Relaxed surfaces of MnTiScO4 (Imma)

Miller indices refer to the conventional cell with roughly a = 6.1 Å, b = 6.1 Å, c = 8.7 Å. A slab's termination, or an adsorbate's site, needn't be the most stable one. Unless it was free, the lattice is the bulk crystal's, which may come from another functional.

A (110) slab (12 Mn, 48 O, 12 Sc and 12 Ti atoms), relaxed in r2SCAN with the first 30 atoms held:
84
Lattice="6.1643 0 0 -0.0291 12.2648 0 0 0 27.9507" pbc="T T F"
Mn 1.645 2.931 11.8
Mn 1.63 9.064 11.8
O 3.324 5.961 12.792
O 6.143 6.003 12.766
O 3.31 12.094 12.792
O 6.128 12.135 12.766
Ti 4.733 1.369 12.902
Sc 4.747 4.429 12.876
Ti 4.719 7.501 12.902
Sc 4.732 10.561 12.876
O 3.333 2.859 12.975
O 6.154 2.882 12.973
O 3.319 8.991 12.975
O 6.139 9.014 12.973
Mn 1.655 5.893 13.961
Mn 1.641 12.026 13.961
O 4.773 1.415 14.946
O 4.758 7.548 14.946
Ti 3.259 2.82 15.04
O 4.722 4.193 14.978
Ti 3.244 8.952 15.04
O 4.707 10.326 14.978
O 1.779 1.457 15.123
Sc 0.175 2.832 15.057
O 1.765 7.589 15.123
Sc 0.16 8.964 15.057
O 1.742 4.234 15.182
O 1.728 10.366 15.182
Mn 4.806 5.879 16.15
Mn 4.792 12.011 16.15
Mn 4.628 5.737 7.472
O 0.214 3.022 8.471
O 0.233 9.198 8.512
Sc 1.54 1.457 8.577
O 2.873 3.05 8.592
O 0.172 6.003 8.63
O 2.981 6.072 8.623
Sc 1.561 7.644 8.566
O 2.849 9.19 8.599
Ti 1.524 4.417 8.702
O 0.198 12.146 8.726
O 2.774 12.066 8.656
Ti 1.501 10.618 8.8
Mn 4.666 2.94 9.5
Mn 4.643 9.113 9.493
O 1.555 1.255 10.633
O 1.541 7.396 10.606
O 1.609 4.651 10.692
Ti 0.075 6.003 10.696
Sc 3.181 6.047 10.686
O 1.574 10.763 10.704
Ti 0.04 12.126 10.653
Sc 3.189 12.203 10.667
O 4.781 1.28 10.812
O 4.772 4.645 10.761
O 4.747 7.438 10.843
O 4.756 10.781 10.78
O 0.338 2.785 17.137
O 3.219 2.781 17.092
Sc 1.799 1.326 17.236
Ti 1.75 4.304 17.238
O 0.331 5.833 17.248
O 0.389 8.986 17.18
O 3.158 8.954 17.161
O 0.356 11.942 17.243
O 3.181 5.797 17.336
Sc 1.795 7.371 17.303
Ti 1.744 10.406 17.283
O 3.125 11.93 17.316
Mn 4.846 2.726 18.385
Mn 4.853 8.819 18.447
Ti 0.182 11.824 19.137
O 1.8 4.264 19.219
Ti 0.204 5.742 19.201
O 1.769 10.67 19.24
O 1.717 1.026 19.33
O 1.703 6.937 19.32
Sc 3.374 11.951 19.338
O 5 0.965 19.361
Sc 3.397 5.733 19.364
O 4.909 7.056 19.375
O 4.949 10.613 19.395
O 4.982 4.412 19.463
Mn 1.301 2.717 20.443

A (100) slab (16 Mn, 64 O, 16 Sc and 16 Ti atoms), relaxed in r2SCAN:
112
Lattice="10.5486 0 0 -3.6779 9.9657 0 0 0 27.4066" pbc="T T F"
Sc 7.864 0.103 7.703
O 2.418 3.876 7.736
Sc 0.751 5.086 7.703
O 5.853 8.858 7.736
O 0.828 1.285 7.816
O 4.264 6.267 7.816
Mn 5.381 1.88 8.9
Ti 1.843 2.402 8.893
Ti 3.586 4.958 8.903
Mn -1.732 6.862 8.9
Ti 5.278 7.385 8.893
Ti -3.527 9.941 8.903
O 0.063 3.793 8.989
O 3.499 8.776 8.989
O 8.863 1.035 9.097
O 3.355 1.41 9.105
Mn 8.732 3.023 9.142
O 5.03 3.855 9.146
O 1.75 6.018 9.097
O 6.791 6.393 9.105
Mn 1.619 8.006 9.142
O -2.083 8.838 9.146
O 0.932 1.206 10.359
O 2.487 3.746 10.405
O 4.368 6.189 10.359
O 5.922 8.728 10.405
Sc 6.151 4.98 10.479
Sc -0.962 9.962 10.479
O 7.786 3.742 10.737
Sc 0.82 4.904 10.665
O 0.673 8.725 10.737
Sc 4.255 9.887 10.665
O 6.177 1.148 10.77
O -0.936 6.131 10.77
O 3.504 1.084 12.122
Mn -0.023 1.84 12.093
Mn 3.437 3.123 12.117
O 5.407 3.725 12.111
O 6.939 6.067 12.122
Mn 3.413 6.822 12.093
Mn 6.872 8.106 12.117
O -1.707 8.708 12.111
Ti 5.278 0.033 12.163
O 8.56 1.242 12.159
Ti 6.945 2.466 12.152
O -0.091 3.87 12.174
Ti -1.835 5.015 12.163
O 1.447 6.225 12.159
Ti -0.168 7.448 12.152
O 3.345 8.853 12.174
O 7.802 3.81 13.533
O 0.689 8.793 13.533
O 6.177 1.23 13.609
O -0.936 6.213 13.609
Sc 2.6 0.007 13.65
Sc 6.035 4.99 13.65
Sc 7.874 0.007 13.756
O 0.903 1.23 13.797
Sc 0.761 4.99 13.756
O 4.338 6.213 13.797
O 2.528 3.81 13.873
O 5.963 8.793 13.873
Ti 0.004 0.033 15.244
O 3.286 1.242 15.247
O 5.184 3.87 15.233
Ti 3.439 5.015 15.244
O 6.721 6.225 15.247
O -1.93 8.853 15.233
O 8.778 1.084 15.285
Mn 5.251 1.84 15.313
Ti 1.671 2.466 15.255
Mn 8.711 3.123 15.289
O 0.132 3.725 15.296
O 1.665 6.067 15.285
Mn -1.862 6.822 15.313
Ti 5.106 7.448 15.255
Mn 1.598 8.106 15.289
O 3.568 8.708 15.296
O 0.903 1.148 16.637
O 4.338 6.131 16.637
O 2.512 3.742 16.669
Sc 6.094 4.904 16.741
O 5.947 8.725 16.669
Sc -1.019 9.887 16.741
Sc 0.877 4.98 16.928
Sc 4.312 9.962 16.928
O 6.207 1.206 17.047
O 7.761 3.746 17.002
O -0.907 6.189 17.047
O 0.648 8.728 17.002
O 3.589 1.035 18.31
O 8.63 1.41 18.302
Mn 3.458 3.023 18.265
O -0.244 3.855 18.26
O 7.025 6.018 18.31
O 1.516 6.393 18.302
Mn 6.894 8.006 18.265
O 3.191 8.838 18.26
O 5.338 3.793 18.417
O -1.775 8.776 18.417
Mn 0.107 1.88 18.507
Ti 7.117 2.402 18.514
Ti -1.688 4.958 18.503
Mn 3.542 6.862 18.507
Ti 0.004 7.385 18.514
Ti 1.747 9.941 18.503
O 6.103 1.285 19.591
O -1.011 6.267 19.591
Sc 2.59 0.103 19.704
O 7.692 3.876 19.67
Sc 6.025 5.086 19.704
O 0.579 8.858 19.67

A (110) slab (12 Mn, 48 O, 12 Sc and 12 Ti atoms), relaxed in r2SCAN with the first 28 atoms held:
84
Lattice="6.1643 0 0 -0.0291 12.2648 0 0 0 26.9852" pbc="T T F"
O 3.324 5.961 11.827
O 6.143 6.003 11.8
O 3.31 12.094 11.827
O 6.128 12.135 11.8
Ti 4.733 1.369 11.936
Sc 4.747 4.429 11.91
Ti 4.719 7.501 11.936
Sc 4.732 10.561 11.91
O 3.333 2.859 12.01
O 6.154 2.882 12.007
O 3.319 8.991 12.01
O 6.139 9.014 12.007
Mn 1.655 5.893 12.996
Mn 1.641 12.026 12.996
O 4.773 1.415 13.981
O 4.722 4.193 14.013
O 4.758 7.548 13.981
O 4.707 10.326 14.013
Sc 0.175 2.832 14.091
Ti 3.259 2.82 14.075
Sc 0.16 8.964 14.091
Ti 3.244 8.952 14.075
O 1.779 1.457 14.157
O 1.742 4.234 14.217
O 1.765 7.589 14.157
O 1.728 10.366 14.217
Mn 4.806 5.879 15.185
Mn 4.792 12.011 15.185
O 0.253 3.041 7.543
O 0.238 9.174 7.543
Sc 1.56 1.443 7.622
Sc 1.545 7.575 7.622
O 2.861 3.011 7.66
O 2.793 5.901 7.696
O 2.846 9.143 7.66
O 2.778 12.033 7.696
O 0.22 5.989 7.773
O 0.206 12.122 7.773
Ti 1.521 4.44 7.857
Ti 1.506 10.572 7.857
Mn 4.665 2.962 8.501
Mn 4.65 9.095 8.501
O 1.563 1.225 9.676
Ti 0.06 5.969 9.688
Sc 3.212 6.045 9.696
O 1.548 7.358 9.676
Ti 0.046 12.101 9.688
Sc 3.197 12.178 9.696
O 1.592 4.593 9.759
O 4.774 4.625 9.821
O 1.577 10.726 9.759
O 4.759 10.758 9.821
O 4.783 1.267 9.857
O 4.768 7.4 9.857
Mn 1.65 2.86 10.871
Mn 1.635 8.992 10.871
O 0.339 2.763 16.201
O 3.149 2.823 16.172
O 0.324 8.896 16.201
O 3.135 8.955 16.172
Sc 1.771 1.262 16.274
Ti 1.749 4.292 16.296
O 0.365 5.774 16.312
Sc 1.756 7.395 16.274
Ti 1.734 10.425 16.296
O 0.351 11.906 16.312
O 3.15 5.825 16.379
O 3.136 11.957 16.379
Mn 4.827 2.698 17.438
Mn 4.813 8.831 17.438
Ti 0.131 5.746 18.28
Ti 0.116 11.879 18.279
O 1.688 0.983 18.385
O 1.743 4.349 18.351
Sc 3.345 5.755 18.39
O 1.674 7.116 18.385
O 1.729 10.481 18.351
Sc 3.331 11.887 18.39
O 4.896 0.967 18.462
O 4.927 4.445 18.466
O 4.882 7.099 18.462
O 4.912 10.578 18.466
Mn 1.414 2.724 19.514
Mn 1.4 8.856 19.514

A (101) slab (12 Mn, 48 O, 12 Sc and 12 Ti atoms), relaxed in r2SCAN with the first 32 atoms held:
84
Lattice="6.1643 0 0 0.1584 10.5095 0 0 0 29.4945" pbc="T T F"
Sc 1.586 2.628 11.891
Sc 4.747 7.883 11.891
Mn 4.648 0.898 12.527
Mn 1.645 6.153 12.527
O 0.172 1.83 13.246
O 2.992 1.841 13.226
O 3.333 7.084 13.246
O 6.154 7.095 13.226
O 1.56 4.236 13.265
O 4.745 4.428 13.346
O 4.722 9.491 13.265
O 1.742 9.683 13.346
Ti 1.572 0.933 14.439
Ti 0.098 3.518 14.437
Sc 3.178 3.538 14.436
Ti 4.733 6.188 14.439
Sc 0.175 8.793 14.436
Ti 3.259 8.772 14.437
O 1.611 2.652 15.547
O 4.773 7.907 15.547
O 4.782 2.821 15.611
O 6.157 5.235 15.603
O 1.779 8.076 15.611
O 3.154 10.49 15.603
O 3.339 5.233 15.652
O 0.336 10.488 15.652
Mn 4.673 0.908 16.364
Mn 1.67 6.163 16.364
Sc 4.762 4.443 16.968
Sc 1.759 9.698 16.968
Mn 1.659 2.713 17.604
Mn 4.821 7.967 17.604
Mn 1.66 9.667 7.871
Mn 4.71 4.407 7.969
O 3.152 0.008 8.295
O 3.006 5.226 8.343
O 1.528 7.796 8.343
O 6.144 10.473 8.334
O 4.543 2.534 8.351
O 1.595 2.719 8.394
O 0.184 5.331 8.41
O 4.817 7.902 8.428
Ti 3.151 1.723 9.321
Sc 6.189 1.76 9.294
Ti 1.644 4.37 9.294
Ti 0.112 7.05 9.295
Sc 3.161 7.02 9.325
Ti 4.726 9.717 9.3
O 4.617 0.839 10.476
O 1.63 1.034 10.542
O 1.579 6.139 10.465
O 0.214 3.481 10.561
O 2.967 3.491 10.568
O 4.757 6.289 10.557
O 6.169 8.663 10.567
O 3.38 8.758 10.558
Mn 4.702 4.392 11.286
Mn 1.682 9.638 11.285
O 1.645 0.803 18.321
O 3.334 3.625 18.282
O 6.169 3.64 18.307
O 4.791 6.064 18.309
O 0.334 8.874 18.293
O 3.172 8.893 18.328
O 4.759 0.958 18.467
O 1.754 6.231 18.456
Ti 0.119 0.049 19.494
Ti 4.748 2.735 19.504
Sc 0.14 5.325 19.521
Ti 3.271 5.297 19.477
Ti 1.755 7.99 19.519
Sc 3.155 0.068 19.564
O 4.7 4.42 20.45
O 1.697 9.665 20.474
O 0.071 1.79 20.637
O 1.739 4.608 20.729
O 3.216 7.013 20.674
O 3.393 1.765 20.838
O 4.918 9.866 20.825
O 0.391 6.992 20.854
Mn 1.673 2.705 21.628
Mn 4.844 7.941 21.58
Sc 4.937 1.053 21.914
Sc 1.889 6.183 21.898

A (001) slab (12 Mn, 48 O, 12 Sc and 12 Ti atoms), relaxed in r2SCAN with the first 28 atoms held:
84
Lattice="6.2573 0 0 0 12.1046 0 0 0 26.9498" pbc="T T F"
O 1.418 4.562 11.792
O 4.84 4.562 11.792
O 1.418 10.614 11.792
O 4.84 10.614 11.792
Ti 0 0.012 11.861
O 1.391 1.555 11.925
O 4.867 1.555 11.925
Ti 0 3.089 11.864
Ti 0 6.064 11.861
O 1.391 7.607 11.925
O 4.867 7.607 11.925
Ti 0 9.141 11.864
Mn 3.129 4.59 12.936
Mn 3.129 10.643 12.936
O 0 0.141 13.87
O 0 2.952 13.94
O 0 6.194 13.87
O 0 9.004 13.94
Sc 1.56 1.56 14.025
Sc 4.697 1.56 14.025
Sc 1.56 7.612 14.025
Sc 4.697 7.612 14.025
O 3.129 0.178 14.131
O 3.129 6.231 14.131
O 3.129 2.969 14.199
O 3.129 9.021 14.199
Mn 0 4.587 15.157
Mn 0 10.64 15.157
O 1.845 1.523 7.552
O 4.412 1.523 7.552
O 1.879 4.621 7.632
O 4.378 4.621 7.632
O 1.845 7.575 7.552
O 4.412 7.575 7.552
O 1.879 10.673 7.632
O 4.378 10.673 7.632
Ti 3.129 0.078 7.736
Ti 3.129 3.054 7.66
Ti 3.129 6.13 7.736
Ti 3.129 9.106 7.66
Mn 0 1.521 8.448
Mn 0 7.573 8.448
O 3.129 3.176 9.633
O 3.129 5.986 9.622
O 3.129 9.229 9.633
O 3.129 12.038 9.622
Sc 1.523 4.537 9.669
Sc 4.734 4.537 9.669
Sc 1.523 10.589 9.669
Sc 4.734 10.589 9.669
O 0 3.134 9.777
O 0 9.186 9.777
O 0 5.983 9.859
O 0 12.035 9.859
Mn 3.129 1.556 10.873
Mn 3.129 7.608 10.873
O 1.71 1.572 16.136
O 4.547 1.572 16.136
O 1.71 7.625 16.136
O 4.547 7.625 16.136
Ti 3.129 0.121 16.208
Ti 3.129 3.046 16.209
Ti 3.129 6.173 16.208
Ti 3.129 9.098 16.209
O 1.745 4.614 16.262
O 4.512 4.614 16.262
O 1.745 10.666 16.262
O 4.512 10.666 16.262
Mn 0 1.604 17.356
Mn 0 7.656 17.356
O 3.129 3.213 18.205
O 3.129 9.265 18.205
Sc 1.487 4.635 18.274
Sc 4.771 4.635 18.274
O 3.129 5.997 18.308
Sc 1.487 10.687 18.274
Sc 4.771 10.687 18.274
O 3.129 12.05 18.308
O 0 3.285 18.428
O 0 5.972 18.418
O 0 9.337 18.428
O 0 12.024 18.418
Mn 3.129 1.602 19.454
Mn 3.129 7.654 19.454
